Computed properties of YNi4Sn (Cmmm)

YNi4Sn was derived from LaNi4Ge (Cmmm; itself a constructed crystal) by replacing La by Y, then replacing Ge by Sn.

How was it computed?
r2SCAN: meta-GGA DFT (our DFT code), gave the structure
HSE06: hybrid DFT (our DFT code), relaxed for itself
PBEsol: plane-wave DFT (our DFT code), relaxed for itself
MACE-MPA-0: machine-learned potential, relaxed for itself

Computing times, on virtual CPUs of a shared AMD EPYC server
Method | k-points | One run
r2SCAN (our DFT code) | 10×10×10 | 1.7 min on 1 CPU
r2SCAN (VASP) | 10×10×10 | not given
PBEsol (our DFT code) | 10×10×10 | 58 s on 1 CPU
r2SCAN (our DFT code, second run) | 10×10×10 | 52 s on 1 CPU
OFR2 (VASP) | 10×10×10 | not given
HSE06 (our DFT code) | 8×8×8 | 43 s on 6 CPUs
MACE-MPA-0 | n/a | under 1 s on 1 CPU
PBEsol+DMFT (w2dynamics) | 8×8×8 | not given
One run is the wall time to compute the 6-atom cell from scratch, at fixed geometry with those k-points, plus any analysis of its bands, orbitals and charges, which differs between methods. DMFT's k-points and times are for primitive cells, which can have fewer atoms, and one run covers its bands and all the iterations of its loop.

The properties listed below are for a state with no moment on Ni. HSE06 tends to make a metal's bands too wide and its moments too large, so a GGA is often nearer to measurement. The density of states is a broadened average over interpolated bands, and can be 20% or more from the value at the Fermi level itself.

Where are the atoms?
The crystal is orthorhombic (Cmmm). Its primitive cell in extended XYZ format, in Å:
6
Lattice="2.5052 -4.4063 0 2.5052 4.4063 0 0 0 4.0747" pbc="T T T"
Ni 1.253 2.203 2.037
Ni 1.253 -2.203 2.037
Ni 2.505 -1.631 0
Ni 2.505 1.631 0
Sn 2.505 0 2.037
Y 0 0 0

What does the calculation predict?
Formation energy (eV/atom): r2SCAN gives −0.364, HSE06 gives −0.366, PBEsol gives −0.417, MACE-MPA-0 gives −0.381
Volume per atom (Å³): r2SCAN gives 14.99, HSE06 gives 15.03, PBEsol gives 14.75, MACE-MPA-0 gives 15.41
Bulk modulus (GPa): HSE06 gives 140, PBEsol gives 151, MACE-MPA-0 gives 128
Density of states at E_F (states/eV per atom): r2SCAN gives 0.75, HSE06 gives 0.50, PBEsol gives 0.77
Shear modulus (GPa): HSE06 gives 61, PBEsol gives 68, MACE-MPA-0 gives 60
Debye temperature from elasticity (K): HSE06 gives 368, PBEsol gives 389, MACE-MPA-0 gives 368

It has no band gap in r2SCAN, and the states at the Fermi level are mainly Ni d. It has none in HSE06 either. Dynamical mean-field theory (PBEsol+DMFT in w2dynamics; U = 8.5 eV and J = 0.93 eV on Ni d) describes the paramagnet at 600 K. Such results depend on U and J. The paramagnet is a Fermi liquid. It has a mass enhancement of 1.4 and no large unscreened d moment.

What is known of its stability?
At 0 K, r2SCAN finds no imaginary vibration at the zone centre.